Relaxed point defects in Zn2TiO4 (P4322)

Each is one defect in a periodic cell, named by the atoms that it adds and removes. Nearby atoms may have rearranged, and its site needn't be the most stable one. Unless it was free, the lattice is the bulk crystal's, which may come from another functional.

O in place of one Zn atom (O65Ti16Zn31, charge +1, atomic moments summing to 0.9 μB), loosely relaxed in r2SCAN:
112
Lattice="6 6 -8.379 6 -6 -8.379 -6 6 -8.379" pbc="T T T"
Zn 4.46 7.519 -21.97
Zn 6.022 4.567 -20.955
O 4.416 5.847 -20.947
O 4.43 3.088 -20.836
Ti 4.626 3.006 -18.95
O 3.12 4.416 -19.002
O 5.882 1.592 -18.868
O 5.871 4.431 -18.865
Zn 4.533 6.009 -18.85
O 9.165 1.559 -18.711
O 3.145 1.659 -18.692
O 3.078 7.607 -18.713
Zn 1.461 10.319 -17.958
Zn 1.529 4.519 -17.824
Zn 7.464 4.476 -17.734
O 1.428 0.277 -17.106
O 4.51 2.955 -16.872
O 4.336 0.174 -16.761
Zn 6.046 1.414 -16.795
O 1.579 6.17 -16.759
O 4.405 6.162 -16.759
Ti 2.999 7.45 -16.769
O 10.292 0.007 -16.749
O 7.571 0.142 -16.735
Ti 3.142 1.707 -16.708
Ti 9.104 1.376 -16.649
O 7.568 2.887 -16.597
O 1.753 3.032 -16.572
O 1.582 8.932 -16.623
Zn 4.481 4.548 -15.675
O 2.852 1.512 -14.82
O 8.882 1.569 -14.756
O 2.904 7.616 -14.803
Zn 7.407 -0.014 -14.66
Ti 1.311 2.984 -14.687
Ti 7.379 2.99 -14.682
O 0.119 4.445 -14.659
Zn 1.473 5.998 -14.673
O 0.136 7.606 -14.67
Ti 1.424 8.984 -14.663
O 0.177 10.452 -14.683
Zn 1.372 0.073 -14.607
O 0.125 1.61 -14.577
O 6.109 1.578 -14.646
O 6.131 4.421 -14.64
O 2.9 -1.55 -14.543
O 2.917 4.423 -14.515
Zn 4.451 1.482 -13.607
Zn -1.518 7.484 -13.628
Zn 4.464 7.51 -13.585
Ti 3.015 -1.445 -12.651
O 1.575 3.107 -12.715
O 7.576 3.101 -12.696
O 1.602 9.092 -12.712
Ti 8.979 -1.4 -12.57
O 7.56 -0.161 -12.553
Ti 2.978 4.543 -12.614
Zn 5.974 4.549 -12.554
O 1.587 5.867 -12.577
Zn 5.998 -1.54 -12.526
O 1.615 -0.154 -12.538
O 4.427 -0.176 -12.538
Zn 0.004 4.579 -12.54
O -1.606 5.861 -12.548
O 4.403 5.858 -12.515
O 4.403 -2.937 -12.364
O -1.596 3.103 -12.423
O 4.375 3.065 -12.44
Zn 1.501 1.532 -11.53
Zn 7.508 1.515 -11.539
Zn 1.562 7.504 -11.518
O 3.048 -1.585 -10.572
O -2.914 4.416 -10.609
O 3.041 4.352 -10.617
Zn 4.587 0 -10.482
O -0.154 1.593 -10.469
O 5.852 1.588 -10.48
Ti -1.422 3.01 -10.467
Ti 4.497 2.954 -10.491
O -0.156 4.425 -10.457
O 5.781 4.4 -10.486
Ti 4.361 -2.876 -10.358
O 5.855 -1.671 -10.435
Zn 4.376 5.901 -10.419
Zn -1.494 6 -10.443
O 3.077 1.558 -10.334
Zn 1.502 4.49 -9.393
O 6.375 -4.856 -8.948
O 4.326 -3.089 -8.499
O -1.599 2.919 -8.514
O 4.398 2.866 -8.514
O 1.561 0.144 -8.358
O 4.401 0.119 -8.394
Ti 2.995 1.408 -8.362
Zn 5.984 1.448 -8.388
Zn -0.013 1.469 -8.36
O 1.58 2.895 -8.229
Zn -1.515 4.516 -7.358
Zn 4.467 -1.525 -7.321
Zn 4.479 4.413 -7.297
O 2.902 1.576 -6.415
Zn 1.446 0 -6.268
O 0.129 1.586 -6.258
Ti 1.412 2.996 -6.293
O 0.12 4.393 -6.268
O 2.892 -1.605 -6.146
O 2.891 4.386 -6.126
O 1.586 3.078 -4.305
Ti 3.003 -1.471 -4.215
O 1.582 -0.162 -4.188
Zn 1.737 1.489 -3.237
O 0.09 1.326 -1.896

O in place of one Zn atom (O65Ti16Zn31, charge -2), loosely relaxed in r2SCAN:
112
Lattice="6 6 -8.379 6 -6 -8.379 -6 6 -8.379" pbc="T T T"
Zn 6.007 4.59 -20.919
O 4.395 5.84 -20.942
O 4.433 3.09 -20.822
O 3.067 4.355 -18.992
O 5.878 1.537 -18.865
Ti 4.605 2.917 -18.892
O 5.862 4.342 -18.845
O 3.133 7.582 -18.758
O 3.114 1.558 -18.721
O 9.112 1.592 -18.705
Zn 4.399 5.83 -18.749
Zn 1.502 4.487 -17.778
O 4.443 2.885 -16.916
O 1.619 0.136 -16.754
O 7.613 0.138 -16.766
Zn 0.028 1.483 -16.762
O 1.611 6.171 -16.799
Zn 0.012 7.464 -16.751
Ti 3.022 7.503 -16.78
O 4.431 0.151 -16.733
O 10.434 0.156 -16.747
Zn 6.023 1.442 -16.744
Ti 9.03 1.447 -16.735
Ti 3.003 1.462 -16.74
O 4.387 6.129 -16.698
O 1.627 2.901 -16.641
O 7.597 2.905 -16.62
O 1.625 8.915 -16.629
Zn 4.509 4.449 -15.717
O 2.933 1.605 -14.798
O 8.932 1.587 -14.788
O 2.934 7.595 -14.816
Zn 1.477 0 -14.666
Zn 7.463 0.003 -14.67
O 0.163 1.589 -14.699
Ti 7.449 3.017 -14.654
O 0.156 4.434 -14.7
O 6.163 4.411 -14.667
Zn 1.509 5.991 -14.709
O 0.183 7.58 -14.677
O 0.161 10.398 -14.661
O 6.159 1.59 -14.646
Ti 1.449 3.009 -14.602
O 2.949 4.435 -14.562
Ti 1.473 9.009 -14.629
O 8.927 -1.583 -14.524
Zn -1.483 7.525 -13.655
Zn -1.446 1.512 -13.585
Zn 4.486 1.52 -13.585
Zn 4.477 7.508 -13.596
O 1.625 3.233 -12.793
O 7.607 -2.904 -12.7
O 1.597 -0.234 -12.653
O 7.585 3.106 -12.705
O 1.617 9.055 -12.711
Zn 5.994 -1.483 -12.6
Ti 2.968 -1.363 -12.555
Ti 8.996 -1.43 -12.568
O 4.451 -0.148 -12.565
O 7.591 -0.149 -12.563
Ti 2.998 4.539 -12.581
Zn 0.013 4.619 -12.586
Zn 6.002 4.559 -12.554
O -1.591 5.888 -12.578
O 1.617 5.886 -12.589
O 4.431 5.865 -12.561
O -1.641 3.165 -12.542
Ti -2.984 4.579 -12.541
O 4.444 -2.928 -12.415
O 4.436 3.112 -12.435
Zn 7.534 1.532 -11.526
Zn 1.559 7.503 -11.52
O 0.147 1.935 -11.396
O 3.098 -1.591 -10.605
Ti -1.298 2.888 -10.598
O -2.875 4.378 -10.626
O 3.119 4.424 -10.608
O 5.876 -4.408 -10.453
Ti 4.566 -3 -10.499
O 5.861 -1.592 -10.469
Zn 4.578 0.003 -10.472
O 5.893 1.6 -10.474
Ti 4.551 2.981 -10.464
O -0.146 4.437 -10.482
O 5.875 4.417 -10.46
Zn 4.562 5.995 -10.472
Zn -1.483 5.947 -10.421
O 3.203 1.598 -10.292
O -0.219 1.236 -10.179
Zn 1.523 4.468 -9.455
Zn 1.518 -1.489 -9.422
Zn -4.46 4.48 -9.444
O 4.409 -3.088 -8.51
Ti 2.993 1.437 -8.465
O -1.541 2.883 -8.539
O 4.438 2.928 -8.496
O 4.432 0.149 -8.367
O 1.604 0.133 -8.326
Zn -0.026 1.433 -8.194
O 1.603 2.907 -8.243
Zn -1.489 4.458 -7.358
Zn 4.485 -1.505 -7.332
Zn 4.513 4.492 -7.334
O 2.926 1.618 -6.414
Zn 1.525 0.005 -6.262
Ti 1.5 2.992 -6.288
O 0.178 4.406 -6.302
O 2.902 -1.581 -6.156
O 0.174 1.596 -6.217
O -3.053 4.376 -6.167
O 1.582 -0.131 -4.185
Zn 1.525 1.523 -3.137

O in place of one Zn atom (O65Ti16Zn31, charge -1, atomic moments summing to 0.9 μB), loosely relaxed in r2SCAN:
112
Lattice="6 6 -8.379 6 -6 -8.379 -6 6 -8.379" pbc="T T T"
Zn 5.998 4.574 -20.928
O 4.403 5.859 -20.909
O 4.431 3.091 -20.824
O 3.056 4.341 -18.997
O 5.884 1.554 -18.867
Ti 4.597 2.924 -18.885
O 5.837 4.378 -18.844
Zn 4.362 5.83 -18.767
O 3.167 7.571 -18.757
O 3.114 1.559 -18.721
O 9.113 1.591 -18.704
Zn 1.49 4.468 -17.781
O 4.435 2.887 -16.911
O 1.613 0.133 -16.755
O 4.433 0.14 -16.755
O 7.606 0.142 -16.761
Zn 6.019 1.441 -16.751
Zn 0.028 1.485 -16.757
O 4.424 6.139 -16.752
O 1.617 6.159 -16.801
Ti 2.992 7.48 -16.758
O 10.434 0.161 -16.745
Ti 9.027 1.446 -16.747
Ti 3.001 1.451 -16.736
Zn -0.003 7.458 -16.747
O 1.622 2.894 -16.637
O 7.593 2.911 -16.618
O 1.64 8.904 -16.638
Zn 4.515 4.467 -15.725
O 2.928 1.599 -14.799
O 8.913 1.587 -14.792
O 2.948 7.587 -14.826
Zn 1.469 0.004 -14.663
Zn 7.46 0.001 -14.668
O 0.154 1.593 -14.68
Ti 7.424 3 -14.66
O 0.159 4.432 -14.703
O 6.167 4.42 -14.66
Zn 1.501 5.99 -14.693
O 0.185 7.578 -14.689
O 0.158 10.394 -14.674
O 6.146 1.591 -14.648
Ti 1.452 3.004 -14.606
O 2.951 4.438 -14.562
Ti 1.471 9.022 -14.629
O 8.93 -1.587 -14.524
Zn -1.481 7.52 -13.652
Zn -1.487 1.494 -13.623
Zn 4.471 1.523 -13.58
Zn 4.479 7.513 -13.576
O 1.627 3.235 -12.786
O 1.584 -0.233 -12.65
O 7.598 3.1 -12.702
O 1.614 9.057 -12.718
Zn 5.992 -1.478 -12.595
Ti 8.992 -1.435 -12.578
O 4.448 -0.143 -12.569
O 7.596 -0.147 -12.565
Zn 0.025 4.606 -12.593
Ti 3.01 4.553 -12.581
O -1.574 5.865 -12.572
O 1.617 5.888 -12.585
O 4.442 5.865 -12.555
Ti 2.967 -1.358 -12.55
O -1.634 3.116 -12.5
Zn 6.012 4.556 -12.544
O 4.441 -2.918 -12.417
O 4.44 3.113 -12.432
Zn 7.535 1.524 -11.518
Zn 1.56 7.507 -11.523
O 0.268 1.944 -11.339
O 3.089 -1.593 -10.605
Ti -1.377 2.984 -10.561
O -2.85 4.35 -10.611
O 3.118 4.426 -10.609
O 5.874 -4.402 -10.454
Ti 4.567 -2.994 -10.499
O 5.855 -1.582 -10.468
Zn 4.569 0.009 -10.483
O 5.898 1.602 -10.459
Ti 4.544 2.983 -10.468
O -0.129 4.418 -10.474
O 5.879 4.411 -10.457
Zn 4.576 5.994 -10.468
Zn -1.467 5.972 -10.447
O -0.157 1.279 -10.27
O 3.191 1.599 -10.299
Zn 1.509 -1.486 -9.427
Zn -4.465 4.483 -9.436
Zn 1.544 4.475 -9.436
O -1.522 2.883 -8.554
O 4.407 -3.091 -8.513
Ti 2.998 1.436 -8.47
O 4.418 2.926 -8.496
O 4.417 0.143 -8.368
O 1.571 0.15 -8.338
Zn -0.035 1.444 -8.166
O 1.575 2.893 -8.247
Zn 4.495 -1.51 -7.344
Zn -1.484 4.467 -7.348
Zn 4.511 4.496 -7.345
O 2.924 1.605 -6.418
Zn 1.523 -0.001 -6.263
Ti 1.5 2.986 -6.283
O 0.181 4.402 -6.294
O 2.918 -1.59 -6.151
O 0.174 1.591 -6.198
O -3.053 4.374 -6.167
O 1.613 3.094 -4.32
Ti 3.013 -1.429 -4.21
O 1.606 -0.143 -4.162
Zn 1.524 1.522 -3.131

O in place of one Zn atom (O65Ti16Zn31, charge +3, atomic moments summing to 0.9 μB), loosely relaxed in r2SCAN:
112
Lattice="6 6 -8.379 6 -6 -8.379 -6 6 -8.379" pbc="T T T"
Zn 5.989 4.441 -20.964
O 4.461 5.84 -20.93
O 4.474 3.128 -20.811
O 3.088 4.386 -18.998
Zn 4.481 5.952 -18.858
O 5.869 1.628 -18.831
Ti 4.579 3.035 -18.776
O 5.844 4.443 -18.816
O 3.221 7.563 -18.752
O 3.101 1.595 -18.696
O 9.105 1.581 -18.71
Zn 1.491 4.514 -17.88
Zn 1.467 10.494 -17.771
O 4.387 2.901 -16.857
O 7.593 0.151 -16.751
Ti 3.045 1.35 -16.766
Zn 6.018 1.446 -16.755
O 1.628 6.118 -16.772
O 4.472 6.114 -16.781
Zn 0.025 7.445 -16.758
O 1.576 0.149 -16.735
O 4.425 0.112 -16.742
O 10.399 0.145 -16.74
Ti 8.989 1.449 -16.719
O 1.554 2.934 -16.667
Ti 3.028 7.377 -16.728
O 1.667 8.877 -16.661
O 7.588 2.924 -16.611
Zn 4.458 4.467 -15.664
Ti 1.413 2.985 -14.851
O 2.866 1.607 -14.799
O 8.9 1.607 -14.778
O 2.948 7.531 -14.817
Zn 7.463 0.01 -14.659
O 0.134 1.607 -14.66
O 6.118 1.589 -14.655
Ti 7.381 2.988 -14.666
O 0.19 7.567 -14.693
Ti 1.468 9.025 -14.724
O 0.158 10.367 -14.723
Zn 1.442 0.002 -14.642
O 0.152 4.396 -14.587
O 6.119 4.422 -14.627
Zn 1.45 5.988 -14.629
O 8.923 -1.588 -14.522
O 2.848 4.324 -14.419
Zn -1.512 1.528 -13.583
Zn 4.444 1.529 -13.603
Zn -1.465 7.557 -13.634
O 7.624 -2.894 -12.698
O 1.507 -0.355 -12.659
O 7.596 3.109 -12.705
O 1.579 9.052 -12.712
Zn 5.995 -1.465 -12.596
Ti 3.004 -1.449 -12.569
Ti 8.993 -1.442 -12.586
O 4.39 -0.142 -12.578
O 7.612 -0.139 -12.562
Zn -0.062 4.63 -12.554
O -1.616 5.909 -12.565
Zn 6.045 4.522 -12.526
Ti 3.122 4.664 -12.52
O 1.59 5.8 -12.524
O 4.442 5.904 -12.543
O 4.422 -2.913 -12.425
O 1.254 2.921 -12.356
O -1.645 3.142 -12.428
O 4.378 3.106 -12.423
Zn 7.578 1.526 -11.53
O 1.189 1.861 -11.511
Zn 1.519 7.498 -11.502
O 0.053 1.771 -10.745
O 3.108 -1.594 -10.608
O -2.952 4.448 -10.591
O 3.09 4.368 -10.596
O 5.869 -4.387 -10.466
Ti 4.53 -3.036 -10.464
O 5.819 -1.528 -10.505
Zn 4.571 -0.016 -10.468
O 5.913 1.584 -10.463
Ti 4.565 2.988 -10.46
Ti -1.6 3.188 -10.476
O 5.856 4.416 -10.471
O -0.185 4.469 -10.452
Zn -1.441 6.083 -10.513
Zn 4.572 5.998 -10.403
O 3.312 1.459 -10.301
Zn 1.532 -1.481 -9.429
Zn 1.491 4.495 -9.425
O -1.481 2.843 -8.556
O 4.416 -3.094 -8.511
O 4.423 2.909 -8.508
Zn 5.973 -4.581 -8.377
O 4.444 0.122 -8.356
O 1.571 0.182 -8.382
Ti 3.022 1.425 -8.346
Zn 0.005 1.464 -8.313
O 1.613 2.892 -8.265
Zn 4.504 -1.545 -7.314
Zn -1.472 4.428 -7.332
Zn 4.479 4.482 -7.341
O 2.94 1.601 -6.414
Zn 1.423 0.003 -6.289
O 0.174 1.607 -6.259
Ti 1.474 3.005 -6.303
O 0.176 4.412 -6.276
O 2.895 -1.558 -6.174
O -3.051 4.337 -6.175
Zn -1.488 1.569 -5.248
Ti 2.981 -1.392 -4.295
O 1.577 -0.123 -4.188
Zn 1.526 1.526 -3.135

One Ti vacancy (O64Ti15Zn32, charge -4), loosely relaxed in r2SCAN:
111
Lattice="6 6 -8.379 6 -6 -8.379 -6 6 -8.379" pbc="T T T"
Ti 3.071 4.54 -20.969
Zn 6.009 4.569 -20.956
O 4.38 5.897 -21.002
O 4.416 3.162 -20.895
O 3.071 4.451 -19.025
O 5.857 4.469 -18.966
O 3.14 1.65 -18.95
O 5.852 1.609 -18.878
Zn 4.543 5.968 -18.853
O 9.089 1.615 -18.712
Ti 4.475 2.91 -18.748
O 3.086 7.548 -18.718
Zn 7.428 4.453 -17.853
Zn 1.526 4.491 -17.832
O 4.599 3.075 -16.938
O 10.394 0.16 -16.774
Ti 8.998 1.432 -16.759
Zn 0.194 1.457 -16.836
O 1.578 6.152 -16.776
Ti 3 7.421 -16.759
O 1.37 -0.026 -16.71
O 7.599 0.163 -16.744
Zn 5.797 1.455 -16.677
O 4.421 6.153 -16.741
O 7.595 2.927 -16.614
O 1.405 3.075 -16.579
O 1.588 8.864 -16.606
Zn 4.475 4.491 -15.685
Zn 1.672 0.048 -14.829
O 8.911 1.615 -14.804
Ti 1.532 2.906 -14.762
O 2.914 7.549 -14.798
Zn 7.457 0.003 -14.671
Ti 7.442 3.012 -14.692
O 6.161 4.432 -14.655
Zn 1.457 5.967 -14.664
Ti 1.42 8.993 -14.652
O 0.147 1.613 -14.641
O 2.859 1.648 -14.569
O 6.161 1.605 -14.621
O 0.147 4.464 -14.555
O 0.141 7.564 -14.645
O 0.151 10.367 -14.624
O 2.928 4.454 -14.493
Zn -1.485 1.545 -13.658
Zn 4.485 1.509 -13.613
Zn -1.517 7.518 -13.56
Zn 4.479 7.493 -13.595
O 7.571 3.089 -12.706
O 1.639 9.071 -12.711
Zn 6.025 -1.459 -12.557
Ti 3.003 -1.446 -12.582
O 1.624 -0.155 -12.604
O 4.435 -0.164 -12.564
O 7.579 -0.151 -12.607
O 1.582 3.165 -12.617
Zn 5.974 4.54 -12.582
Ti -3.004 4.551 -12.557
Zn -0.009 4.568 -12.563
Ti 2.929 4.539 -12.549
O -1.624 5.846 -12.533
O 1.62 5.897 -12.515
O 4.421 5.85 -12.53
O 4.43 -2.911 -12.433
O -1.637 3.071 -12.428
O 4.412 3.091 -12.407
Zn 1.518 1.518 -11.579
Zn 7.521 1.492 -11.544
Zn 1.486 7.546 -11.481
O 3.078 -1.59 -10.612
O -2.938 4.346 -10.617
O 3.092 4.408 -10.56
O 5.838 -4.395 -10.517
O 5.839 -1.569 -10.483
Zn 4.523 0.002 -10.481
O -0.141 1.563 -10.495
O 5.85 1.579 -10.47
Ti -1.42 2.992 -10.487
Ti 4.564 3.015 -10.48
O -0.15 4.364 -10.515
O 5.848 4.384 -10.48
Zn 4.543 6.002 -10.467
Ti 4.556 -2.987 -10.448
O 3.084 1.571 -10.333
Zn -1.67 6.045 -10.314
Zn -4.48 4.48 -9.396
Zn 1.464 4.518 -9.411
O 4.408 -3.076 -8.524
O -1.589 2.864 -8.533
O 4.415 2.894 -8.503
O 1.593 0.127 -8.391
O 4.407 0.127 -8.368
Zn 0.009 1.444 -8.394
Ti 2.999 1.416 -8.38
Zn 5.99 1.444 -8.366
O -1.378 5.972 -8.432
O 1.585 2.894 -8.257
Zn -1.52 4.479 -7.363
Zn 4.571 -1.547 -7.286
Zn 4.536 4.517 -7.347
O 2.916 1.57 -6.425
Zn 1.476 0.002 -6.278
O 0.149 1.579 -6.291
Ti 1.434 3.015 -6.281
O 0.152 4.383 -6.279
O 2.907 4.407 -6.198
O 2.923 -1.591 -6.147
O -3.063 4.347 -6.143
O 1.589 3.092 -4.353
O 1.567 -0.164 -4.193
Zn 1.512 1.509 -3.148

One Ti vacancy (O64Ti15Zn32, charge -2), loosely relaxed in r2SCAN:
111
Lattice="6 6 -8.379 6 -6 -8.379 -6 6 -8.379" pbc="T T T"
Zn 6.007 4.547 -20.96
Ti 3.061 4.559 -20.997
O 4.391 5.894 -21.009
O 4.415 3.17 -20.901
O 3.128 1.638 -19.002
O 3.066 4.447 -19.032
O 5.847 4.42 -18.95
Zn 4.583 5.967 -18.873
O 5.808 1.525 -18.78
Ti 4.387 2.935 -18.751
O 9.092 1.595 -18.705
O 3.097 7.546 -18.723
Zn 7.436 4.483 -17.852
Zn 1.517 4.489 -17.829
Zn 1.568 10.404 -17.808
O 4.536 3.04 -16.93
O 7.538 0.185 -16.768
Ti 9.001 1.44 -16.758
Zn 0.056 1.632 -16.753
Zn 5.946 1.631 -16.766
O 1.573 6.141 -16.76
O 4.426 6.141 -16.758
Ti 2.999 7.393 -16.758
O 10.463 0.186 -16.749
Zn -0.003 7.461 -16.73
O 7.613 2.931 -16.63
O 1.467 3.039 -16.59
O 1.597 8.862 -16.597
Zn 4.482 4.489 -15.688
Zn 1.659 0.052 -14.752
O 8.907 1.595 -14.811
Ti 1.61 2.936 -14.77
O 2.902 7.545 -14.793
Zn 7.442 0.008 -14.684
O 0.192 1.525 -14.737
O 6.12 1.584 -14.725
Ti 7.446 3.011 -14.669
O 6.159 4.416 -14.662
O 0.229 10.455 -14.704
O 0.15 4.422 -14.567
Zn 1.415 5.966 -14.645
O 0.128 7.592 -14.63
Ti 1.44 8.977 -14.63
O 2.872 1.637 -14.517
O 2.932 4.446 -14.486
Zn -1.446 1.533 -13.695
Zn 4.52 1.518 -13.585
Zn -1.546 7.53 -13.572
Zn 4.468 7.482 -13.597
O 7.565 3.062 -12.731
O 1.597 9.061 -12.683
Zn 6.014 -1.455 -12.579
O 1.617 -0.16 -12.558
O 7.57 -0.147 -12.622
O 1.584 3.168 -12.619
Zn -0.008 4.548 -12.557
Zn 5.985 4.545 -12.56
O -1.618 5.84 -12.58
Ti 2.991 -1.44 -12.543
O 4.435 -0.169 -12.546
O -1.598 3.061 -12.456
Ti 2.938 4.56 -12.521
O 1.608 5.894 -12.508
O 4.429 5.853 -12.517
O 4.435 -2.938 -12.408
O 4.446 3.11 -12.383
Zn 1.545 1.53 -11.566
Zn 7.531 1.481 -11.541
Zn 1.445 7.533 -11.443
O -2.942 4.322 -10.683
O 3.09 -1.607 -10.591
O 3.105 4.418 -10.552
Ti 4.554 -2.988 -10.469
O 5.84 -1.583 -10.477
Zn 4.548 0.005 -10.465
O -0.129 1.593 -10.509
O 5.871 1.592 -10.459
Ti -1.442 2.978 -10.509
Ti 4.585 3.013 -10.456
Zn 4.557 6.008 -10.455
O 5.88 -4.416 -10.414
O 5.887 4.415 -10.404
O -0.231 4.457 -10.433
Zn -1.662 6.053 -10.385
O 3.112 1.588 -10.333
Zn 1.471 4.51 -9.43
O 4.386 -3.069 -8.509
O -1.599 2.861 -8.541
O 4.416 2.903 -8.488
O 1.585 0.144 -8.396
O 4.413 0.144 -8.363
Ti 2.999 1.428 -8.379
Zn 0.002 1.462 -8.408
O -2.247 5.894 -8.411
O 1.583 2.904 -8.272
O -3.757 5.895 -8.347
Zn 4.563 -1.517 -7.286
Zn -1.571 4.403 -7.33
Zn 4.528 4.509 -7.331
O 2.888 1.587 -6.426
O 0.112 4.415 -6.356
Zn 1.45 0.004 -6.294
O 0.128 1.592 -6.302
Ti 1.414 3.014 -6.305
O 2.909 -1.608 -6.168
O 2.894 4.418 -6.208
O -3.06 4.322 -6.076
O 1.553 3.111 -4.378
Ti 3.009 -1.439 -4.215
O 1.565 -0.168 -4.213
Zn 1.48 1.52 -3.176

One Ti vacancy (O64Ti15Zn32), loosely relaxed in r2SCAN:
111
Lattice="6 6 -8.379 6 -6 -8.379 -6 6 -8.379" pbc="T T T"
Ti 3.037 4.521 -20.959
Zn 5.988 4.504 -20.956
O 4.413 5.843 -20.942
O 4.391 3.068 -20.768
O 3.087 4.381 -18.957
O 5.866 4.425 -18.869
Zn 4.559 6.035 -18.886
O 5.813 1.56 -18.793
O 3.047 1.395 -18.679
O 9.06 1.61 -18.701
Ti 4.536 3.09 -18.669
O 3.096 7.61 -18.71
Zn 1.556 10.365 -17.901
Zn 1.475 4.525 -17.827
O 2.934 0.836 -17.253
O 4.584 3.001 -16.875
O 10.45 0.175 -16.766
Zn 0.085 1.567 -16.776
Zn 6.052 1.623 -16.771
O 4.42 6.148 -16.774
O 1.571 6.177 -16.762
Ti 2.992 7.402 -16.754
O 7.544 0.187 -16.75
Ti 9.031 1.443 -16.744
O 7.629 2.943 -16.601
O 1.433 3.063 -16.617
O 1.604 8.912 -16.623
Zn 4.492 4.512 -15.661
O 8.904 1.572 -14.787
Ti 1.588 2.946 -14.816
O 2.929 7.631 -14.809
Zn 7.463 0.003 -14.655
O 0.145 1.571 -14.711
O 6.125 1.575 -14.701
Zn 1.407 5.983 -14.653
O 0.138 7.622 -14.672
Ti 1.416 9.021 -14.669
O 0.189 10.477 -14.708
Zn 1.533 0.092 -14.638
O 2.842 1.593 -14.62
Ti 7.443 2.989 -14.647
O 0.152 4.431 -14.608
O 6.169 4.413 -14.646
O 2.886 -1.543 -14.528
O 2.921 4.448 -14.509
Zn -1.467 1.506 -13.645
Zn 4.465 1.517 -13.632
Zn -1.515 7.542 -13.61
Zn 4.46 7.463 -13.56
O 7.589 3.078 -12.698
O 1.571 9.095 -12.715
O 4.411 -0.154 -12.563
O 7.607 -0.173 -12.556
O 1.589 3.148 -12.647
Zn 0.004 4.469 -12.624
Zn 5.972 4.548 -12.577
O -1.59 5.837 -12.646
Zn 6.018 -1.456 -12.545
Ti 2.979 -1.403 -12.53
O 1.564 -0.158 -12.526
Ti 2.919 4.551 -12.541
O 4.413 5.837 -12.529
O 1.589 5.896 -12.542
O 4.38 -2.906 -12.444
O -1.599 3.063 -12.422
O 4.416 3.09 -12.412
Zn 1.53 1.543 -11.556
Zn 7.522 1.486 -11.524
Zn 1.475 7.543 -11.497
Zn -1.405 6.038 -10.656
O 3.071 -1.581 -10.605
O -2.858 4.431 -10.632
O 3.094 4.412 -10.573
O 5.818 -4.4 -10.486
Ti 4.533 -2.996 -10.477
O 5.822 -1.577 -10.496
Zn 4.544 0.009 -10.472
O -0.128 1.613 -10.481
O 5.859 1.589 -10.466
Ti -1.423 3.01 -10.48
Ti 4.567 3.012 -10.5
O 5.86 4.405 -10.462
Zn 4.527 5.999 -10.469
O -0.169 4.46 -10.443
O 3.092 1.584 -10.329
Zn 1.511 -1.493 -9.406
Zn 1.506 4.507 -9.399
O -4.321 6.179 -8.677
O 4.384 -3.078 -8.527
O -1.573 2.899 -8.516
O 4.401 2.909 -8.503
O 4.404 0.144 -8.362
O 1.583 0.158 -8.361
Ti 3.02 1.441 -8.397
Zn 0.018 1.451 -8.394
Zn 5.984 1.487 -8.383
O 1.587 2.916 -8.224
Zn 4.503 4.505 -7.351
Zn 4.551 -1.529 -7.302
Zn -1.498 4.039 -7.013
O 2.899 1.587 -6.408
Zn 1.463 -0.006 -6.288
O 0.121 1.612 -6.27
Ti 1.476 2.956 -6.269
O 0.177 4.42 -6.251
O 2.917 -1.622 -6.148
O 2.93 4.394 -6.14
O 1.603 3.062 -4.308
Ti 3.004 -1.458 -4.219
O 1.588 -0.163 -4.197
Zn 1.44 1.483 -3.152
